Relaxed structures from a DFT study of Y on Ga's site at the prismatic stacking fault on (11-20) in GaN (P63mc)

They can include metastable forms and reference structures, such as a clean host or a free molecule. Learned potentials proposed many of the starting structures, and made any amorphous part.

A guest at one site (Ga119N120Y), relaxed in r2SCAN:
240
Lattice="10.3685 0 0 0 11.0286 0 -2.5921 0 24.0629" pbc="T T T"
Y 0.063 0.922 0.732
N 3.151 0.921 0.732
Ga 5.151 0.919 0.732
N 8.226 0.92 0.731
N 0.628 4.575 0.731
Ga 2.585 4.597 0.732
N 5.827 4.596 0.731
Ga 7.779 4.594 0.731
Ga 0.001 6.42 0.732
N 3.224 6.437 0.732
Ga 5.18 6.433 0.732
N 8.416 6.433 0.731
N 0.708 9.868 0.732
Ga 2.626 10.044 0.732
N 5.768 10.094 0.732
Ga 7.718 10.092 0.731
N 5.768 1.843 2.338
Ga 7.718 1.846 2.341
N 3.238 3.707 2.332
Ga 5.18 3.695 2.33
N 8.407 3.677 2.332
Ga 2.587 7.34 2.335
N 5.822 7.343 2.328
Ga 7.773 7.345 2.327
Ga -0.001 9.123 2.346
Ga 5.18 9.177 2.341
N 8.407 9.188 2.323
Ga 2.626 1.871 2.385
Ga -0.001 3.723 2.381
N 0.635 7.299 2.351
N 3.238 9.174 2.351
N 0.71 1.954 2.541
Ga 5.18 0.911 3.939
N 8.407 0.925 3.923
Ga 2.587 4.605 3.933
N 5.822 4.596 3.928
Ga 7.772 4.599 3.928
N 3.233 6.437 3.931
Ga 5.183 6.433 3.926
N 8.407 6.438 3.927
N 0.627 10.109 3.918
Ga 2.585 10.109 3.926
N 5.827 10.105 3.923
Ga 7.779 10.11 3.92
Ga -0.001 0.934 3.994
N 3.239 0.91 3.95
N 0.637 4.624 3.967
Ga -0.01 6.436 3.954
Ga 2.587 1.84 5.533
N 5.823 1.836 5.523
Ga 7.773 1.842 5.523
Ga 0 3.673 5.536
N 3.227 3.678 5.52
Ga 5.18 3.673 5.516
N 8.414 3.679 5.519
N 0.637 7.363 5.532
Ga 2.59 7.36 5.52
N 5.819 7.352 5.517
Ga 7.771 7.359 5.517
Ga -0.003 9.195 5.524
N 3.227 9.197 5.521
Ga 5.181 9.19 5.516
N 8.413 9.197 5.517
N 0.636 1.837 5.58
Ga -0.01 0.906 7.139
N 3.231 0.927 7.119
Ga 5.179 0.908 7.107
N 8.409 0.926 7.113
N 0.637 4.594 7.12
Ga 2.586 4.609 7.105
N 5.82 4.589 7.106
Ga 7.77 4.609 7.102
Ga -0.006 6.426 7.11
N 3.228 6.442 7.108
Ga 5.178 6.423 7.101
N 8.412 6.443 7.106
N 0.636 10.104 7.116
Ga 2.587 10.123 7.106
N 5.819 10.102 7.107
Ga 7.769 10.122 7.102
N 0.648 1.839 8.711
N 5.83 1.836 8.69
Ga 2.591 1.859 8.71
Ga 7.772 1.859 8.705
Ga -0.002 3.66 8.71
N 3.239 3.682 8.689
Ga 5.182 3.659 8.702
N 8.423 3.682 8.687
N 0.648 7.35 8.693
N 5.831 7.349 8.686
Ga 2.591 7.372 8.703
Ga 7.774 7.372 8.701
Ga -0.002 9.171 8.707
N 3.239 9.195 8.69
Ga 5.182 9.172 8.702
N 8.423 9.195 8.686
Ga 5.189 0.934 10.25
Ga 2.597 4.583 10.25
Ga 7.781 4.583 10.247
Ga 5.189 6.449 10.248
Ga 7.781 10.095 10.247
Ga 0.004 0.935 10.261
N 3.249 0.975 10.257
N 8.431 0.975 10.253
N 0.657 4.543 10.257
N 5.84 4.541 10.252
Ga 0.005 6.45 10.252
N 3.248 6.491 10.254
N 8.432 6.491 10.251
N 0.656 10.054 10.256
Ga 2.597 10.095 10.25
N 5.84 10.054 10.252
Ga 2.598 0.932 12.102
Ga 7.78 0.933 12.096
N 0.657 0.971 12.102
N 5.84 0.974 12.095
N 3.248 4.541 12.096
N 8.432 4.541 12.093
Ga 0.005 4.583 12.101
Ga 5.189 4.582 12.098
Ga 2.597 6.449 12.1
Ga 7.781 6.449 12.098
N 0.656 6.491 12.098
N 5.84 6.491 12.095
Ga 0.005 10.092 12.102
N 3.248 10.052 12.097
Ga 5.189 10.094 12.099
N 8.432 10.053 12.094
Ga -0.002 1.858 13.646
Ga 5.182 1.858 13.643
Ga 2.59 3.658 13.646
Ga 7.774 3.658 13.641
Ga -0.002 7.372 13.647
Ga 5.182 7.372 13.645
Ga 2.59 9.171 13.647
Ga 7.774 9.171 13.643
N 3.239 1.835 13.66
N 8.424 1.836 13.652
N 0.647 3.681 13.661
N 5.831 3.681 13.659
N 3.239 7.348 13.662
N 8.423 7.349 13.658
N 0.647 9.193 13.662
N 5.831 9.194 13.66
N 0.637 0.926 15.237
Ga 2.586 0.907 15.243
N 5.819 0.926 15.236
Ga 7.769 0.907 15.231
Ga -0.006 4.608 15.244
N 3.228 4.588 15.24
Ga 5.178 4.608 15.243
N 8.413 4.59 15.233
N 0.636 6.441 15.24
Ga 2.586 6.422 15.245
N 5.82 6.441 15.239
Ga 7.77 6.422 15.24
Ga -0.006 10.122 15.244
N 3.228 10.102 15.241
Ga 5.178 10.122 15.244
N 8.412 10.103 15.235
Ga -0.003 1.842 16.822
N 3.228 1.837 16.825
Ga 5.179 1.843 16.824
N 8.413 1.84 16.804
N 0.636 3.68 16.827
Ga 2.589 3.674 16.829
N 5.82 3.68 16.827
Ga 7.773 3.675 16.82
Ga -0.003 7.356 16.828
N 3.228 7.35 16.829
Ga 5.181 7.356 16.829
N 8.413 7.351 16.821
N 0.636 9.192 16.827
Ga 2.589 9.187 16.83
N 5.82 9.193 16.828
Ga 7.773 9.186 16.824
N 0.639 0.919 18.409
Ga 2.59 0.918 18.415
N 5.817 0.919 18.412
Ga 7.769 0.916 18.383
N -1.956 4.6 18.406
Ga -0.003 4.598 18.417
N 3.228 4.595 18.42
Ga 5.181 4.598 18.418
N 0.636 6.435 18.419
Ga 2.588 6.433 18.421
N 5.82 6.436 18.42
Ga 7.773 6.436 18.412
N -1.956 10.11 18.41
Ga -0.003 10.112 18.416
N 3.227 10.109 18.42
Ga 5.179 10.111 18.419
N -1.956 1.839 19.947
Ga -0.005 1.837 19.994
N 3.231 1.838 20.004
Ga 5.181 1.839 20.003
N 0.635 3.675 20.008
Ga 2.588 3.675 20.01
N 5.822 3.676 20.008
Ga 7.776 3.675 19.99
N -1.955 7.366 19.995
Ga -0.002 7.357 20.007
N 3.227 7.355 20.01
Ga 5.178 7.357 20.009
N 0.635 9.193 20.007
Ga 2.588 9.192 20.011
N 5.821 9.194 20.01
Ga 7.773 9.197 20.002
Ga 7.775 0.935 21.532
N 0.647 0.909 21.576
Ga 2.588 0.912 21.587
N 5.815 0.924 21.603
N -1.955 4.625 21.559
Ga -0.005 4.604 21.593
N 3.23 4.597 21.598
Ga 5.18 4.597 21.597
N 0.641 6.436 21.595
Ga 2.591 6.433 21.6
N 5.815 6.436 21.599
Ga 7.767 6.437 21.572
N -1.965 10.11 21.608
Ga -0.007 10.107 21.601
N 3.235 10.106 21.603
Ga 5.187 10.109 21.605
N -1.883 1.954 22.985
Ga 0.034 1.87 23.141
Ga 7.776 3.723 23.145
N 3.176 1.843 23.188
Ga 5.126 1.846 23.184
N 0.646 3.707 23.194
Ga 2.588 3.695 23.196
N 5.815 3.677 23.194
N -1.957 7.299 23.175
Ga -0.005 7.34 23.191
N 3.23 7.343 23.198
Ga 5.181 7.344 23.198
Ga 7.775 9.124 23.18
N 0.646 9.174 23.176
Ga 2.588 9.178 23.185
N 5.815 9.188 23.203

A guest at one site (Ga119N120Y), relaxed in r2SCAN:
240
Lattice="10.3685 0 0 0 11.0286 0 -2.5921 0 24.0629" pbc="T T T"
Ga -0.004 0.906 0.75
N 3.223 0.916 0.732
N 0.584 4.601 0.747
Ga 2.534 4.603 0.75
N 3.224 6.434 0.74
Ga -0.003 6.452 0.739
N 8.423 6.464 0.741
N 0.638 10.1 0.736
Ga 2.589 10.102 0.736
Ga 7.772 10.097 0.744
Ga 5.183 0.852 0.754
N 8.423 0.903 0.759
Ga 7.811 4.627 0.794
Ga 5.184 6.48 0.789
N 5.82 10.056 0.76
N 5.894 4.711 0.949
N 0.643 1.835 2.332
Ga 2.595 1.838 2.329
N 5.812 1.839 2.327
Ga 7.77 1.836 2.334
Ga -0.003 3.669 2.347
N 3.223 3.681 2.332
N 0.639 7.354 2.336
Ga 2.588 7.355 2.337
Ga 7.772 7.361 2.342
Ga -0.001 9.191 2.334
N 3.223 9.194 2.336
N 8.417 9.194 2.34
Ga 5.183 3.692 2.402
N 8.424 3.666 2.359
N 5.822 7.382 2.376
Ga 5.175 9.194 2.363
Ga -0.004 0.92 3.924
N 3.229 0.923 3.924
Ga 5.181 0.925 3.932
N 8.411 0.923 3.928
N 0.639 4.595 3.93
Ga 2.589 4.598 3.931
Ga 7.771 4.595 3.941
Ga -0.004 6.431 3.925
N 3.23 6.434 3.926
Ga 5.184 6.432 3.944
N 8.412 6.433 3.927
N 0.635 10.111 3.925
Ga 2.587 10.115 3.925
N 5.822 10.122 3.939
Ga 7.775 10.115 3.928
N 5.821 4.595 3.987
N 0.636 1.836 5.516
Ga 2.588 1.842 5.516
N 5.821 1.837 5.526
Ga 7.774 1.843 5.52
Ga -0.002 3.674 5.521
N 3.226 3.678 5.523
N 8.416 3.679 5.528
N 0.636 7.351 5.516
Ga 2.589 7.357 5.516
N 5.821 7.356 5.53
Ga 7.774 7.357 5.519
Ga -0.003 9.188 5.515
N 3.228 9.195 5.515
Ga 5.182 9.192 5.523
N 8.413 9.194 5.518
Ga 5.178 3.671 5.552
Ga -0.006 0.907 7.1
N 3.228 0.927 7.105
Ga 5.178 0.906 7.106
N 8.413 0.926 7.108
N 0.636 4.59 7.109
Ga 2.584 4.609 7.104
N 5.822 4.592 7.129
Ga 7.771 4.609 7.109
Ga -0.006 6.423 7.101
N 3.228 6.442 7.105
Ga 5.179 6.424 7.11
N 8.413 6.442 7.108
N 0.636 10.103 7.104
Ga 2.586 10.122 7.1
N 5.821 10.103 7.112
Ga 7.771 10.122 7.102
N 0.647 1.834 8.685
N 5.831 1.834 8.689
Ga 2.59 1.857 8.699
Ga 7.775 1.857 8.702
Ga -0.002 3.658 8.702
N 3.239 3.68 8.686
Ga 5.182 3.657 8.713
N 8.424 3.68 8.69
N 0.647 7.35 8.685
Ga 2.59 7.373 8.699
N 5.832 7.351 8.691
Ga 7.775 7.373 8.702
Ga -0.002 9.173 8.699
N 3.239 9.196 8.684
Ga 5.183 9.172 8.704
N 8.424 9.196 8.686
Ga 0.005 0.934 10.246
Ga 5.19 0.933 10.248
N 3.248 0.975 10.248
N 0.656 4.541 10.25
Ga 2.597 4.583 10.243
Ga 7.782 4.582 10.249
Ga 0.005 6.45 10.246
Ga 5.19 6.449 10.25
N 3.249 6.491 10.248
N 0.656 10.054 10.249
Ga 2.597 10.096 10.245
Ga 7.782 10.095 10.247
N 8.433 0.975 10.251
N 5.842 4.54 10.257
N 8.433 6.491 10.251
N 5.841 10.054 10.252
Ga 2.597 0.933 12.094
Ga 7.782 0.933 12.098
N 0.656 0.975 12.093
N 5.841 0.975 12.094
N 3.249 4.54 12.085
N 8.433 4.541 12.094
Ga 0.005 4.582 12.095
Ga 5.19 4.582 12.098
Ga 2.598 6.449 12.093
Ga 7.782 6.449 12.098
N 0.656 6.491 12.092
N 5.841 6.491 12.095
Ga 0.005 10.096 12.096
N 3.249 10.054 12.09
Ga 5.19 10.095 12.098
N 8.433 10.054 12.094
Ga -0.002 1.857 13.642
Ga 5.183 1.857 13.643
Ga 2.589 3.657 13.63
Ga 7.775 3.657 13.642
Ga -0.002 7.373 13.642
Ga 5.183 7.373 13.643
Ga 2.59 9.172 13.639
Ga 7.775 9.172 13.644
N 3.239 1.834 13.654
N 8.424 1.834 13.659
N 0.646 3.68 13.655
N 5.833 3.679 13.655
N 8.424 7.349 13.659
N 3.24 7.351 13.651
N 0.647 9.196 13.658
N 5.832 9.196 13.658
N 0.636 0.927 15.237
Ga 2.586 0.906 15.237
N 5.821 0.926 15.236
Ga 7.77 0.907 15.243
Ga -0.008 4.609 15.238
N 3.229 4.592 15.214
Ga 5.179 4.608 15.236
N 8.412 4.59 15.235
N 0.636 6.442 15.236
Ga 2.587 6.424 15.233
N 5.821 6.442 15.237
Ga 7.771 6.423 15.243
Ga -0.006 10.122 15.242
N 3.229 10.103 15.231
Ga 5.179 10.122 15.242
N 8.412 10.102 15.239
Ga -0.004 1.841 16.827
N 3.229 1.837 16.817
Ga 5.182 1.843 16.824
N 8.412 1.836 16.827
N 0.634 3.678 16.819
Ga 2.586 3.671 16.791
N 5.824 3.678 16.816
Ga 7.775 3.673 16.823
Ga -0.003 7.357 16.827
N 3.229 7.356 16.813
Ga 5.182 7.357 16.825
N 8.413 7.351 16.828
N 0.636 9.195 16.827
Ga 2.59 9.191 16.82
N 5.821 9.194 16.826
Ga 7.773 9.188 16.829
N 0.637 0.923 18.419
Ga 2.589 0.925 18.411
N 5.819 0.923 18.416
Ga 7.773 0.92 18.42
N -1.953 4.595 18.413
Ga -0.003 4.598 18.412
N 3.229 4.595 18.356
Ga 5.179 4.595 18.403
N 0.638 6.434 18.416
Ga 2.592 6.432 18.399
N 5.82 6.433 18.417
Ga 7.773 6.431 18.419
N -1.957 10.111 18.419
Ga -0.005 10.115 18.417
N 3.229 10.122 18.404
Ga 5.182 10.115 18.416
Ga 2.591 3.692 19.941
N -1.949 1.835 20.012
Ga 0.003 1.838 20.014
N 3.22 1.839 20.016
Ga 5.178 1.836 20.009
N 0.631 3.681 20.011
N 5.832 3.666 19.985
Ga 7.773 3.669 19.996
N -1.953 7.354 20.007
Ga -0.004 7.355 20.006
N 3.229 7.382 19.967
Ga 5.18 7.361 20.002
N 0.631 9.194 20.007
Ga 2.583 9.194 19.98
N 5.825 9.193 20.003
Ga 7.776 9.191 20.009
N 3.302 4.711 21.394
Ga 5.219 4.627 21.55
N 0.631 0.916 21.611
Ga 2.591 0.852 21.589
N 5.831 0.902 21.584
Ga 7.773 0.906 21.594
N -2.008 4.601 21.596
Ga -0.058 4.603 21.593
N 0.632 6.434 21.603
Ga 2.592 6.48 21.554
N 5.831 6.464 21.603
Ga 7.773 6.452 21.605
N -1.954 10.1 21.607
Ga -0.003 10.102 21.607
N 3.228 10.056 21.583
Ga 5.18 10.097 21.599
N 3.301 1.596 23.203
N -2.008 1.823 23.203
Ga -0.058 1.821 23.203
Ga 5.218 1.772 23.203
N 0.451 3.677 23.203
Y 2.655 3.679 23.203
N 5.744 3.678 23.203
Ga 7.744 3.676 23.203
N 3.221 7.332 23.203
N -1.949 7.354 23.203
Ga 0.004 7.351 23.203
Ga 5.178 7.354 23.203
N 0.64 9.19 23.203
Ga 2.594 9.178 23.203
N 5.817 9.194 23.203
Ga 7.772 9.19 23.203
